Relaxed structures from a DFT study of the aqueous cleavage of the Ge-H bond of Ge(SiH3)F2-H (a cluster model of SiGe) by OH⁻; 3 further explicit waters

They can include metastable forms and fragments. Learned potentials proposed many of the starting structures.

The products' complex (2 F, 1 Ge, 11 H, 4 O and 1 Si atoms, charge -1, singlet), relaxed in B3LYP-D4 in a continuum of water:
19
pbc="F F F"
F -0.871 2.236 0.471
Ge -0.832 0.368 0.939
F -0.971 -1.502 1.322
Si 1.435 0.557 1.666
H -1.05 2.483 -2.808
O -1.244 -0.038 -0.796
O 0.862 -1.269 -2.069
O 0.958 -3.033 0.131
O -2.287 0.612 1.994
H 1.874 -0.649 2.408
H 2.281 0.737 0.46
H 1.56 1.752 2.537
H -1.361 0.792 -1.287
H 1.598 -0.64 -2.029
H 1.032 -2.493 -0.686
H -0.831 1.889 -3.232
H 0.259 -2.564 0.634
H 0.105 -0.796 -1.643
H -2.517 1.555 1.989

An intermediate (2 F, 1 Ge, 11 H, 4 O and 1 Si atoms, charge -1, singlet), relaxed in B3LYP-D4 in a continuum of water:
19
pbc="F F F"
F 1.457 1.075 1.763
Ge -0.062 -0.12 1.607
F -1.717 -1.206 1.372
Si 1.103 -1.711 0.256
H -0.268 -0.133 3.128
O -0.94 1.246 0.743
O 2.447 1.873 -0.649
O -2.723 -1.094 -1.119
O -0.096 1.462 -1.853
H 0.822 -3.079 0.759
H 2.569 -1.48 0.268
H 0.603 -1.599 -1.138
H -1.881 1.019 0.677
H 2.158 1.617 0.254
H 1.632 1.759 -1.183
H -2.363 -1.158 -0.204
H -2.191 -0.4 -1.535
H -0.451 1.368 -0.933
H -0.1 0.562 -2.212

An intermediate (2 F, 1 Ge, 11 H, 4 O and 1 Si atoms, charge -1, singlet), relaxed in B3LYP-D4 in a continuum of water:
19
pbc="F F F"
F -1.628 -0.709 -2.576
Ge -0.632 0.306 -1.461
F -0.624 1.761 -2.51
Si 1.515 -0.7 -1.271
H -1.523 -0.466 1.821
O -1.812 0.772 -0.234
O 1.051 2.03 0.058
O -0.663 -2.222 0.233
O 0.481 0.844 2.462
H 1.444 -2.029 -1.919
H 1.89 -0.791 0.151
H 2.452 0.172 -2.017
H -1.696 0.259 0.651
H 0.521 2.839 0.006
H 0.855 1.656 0.954
H -1.023 -1.593 0.926
H -1.453 -2.611 -0.17
H -0.328 0.284 2.228
H 1.173 0.198 2.67
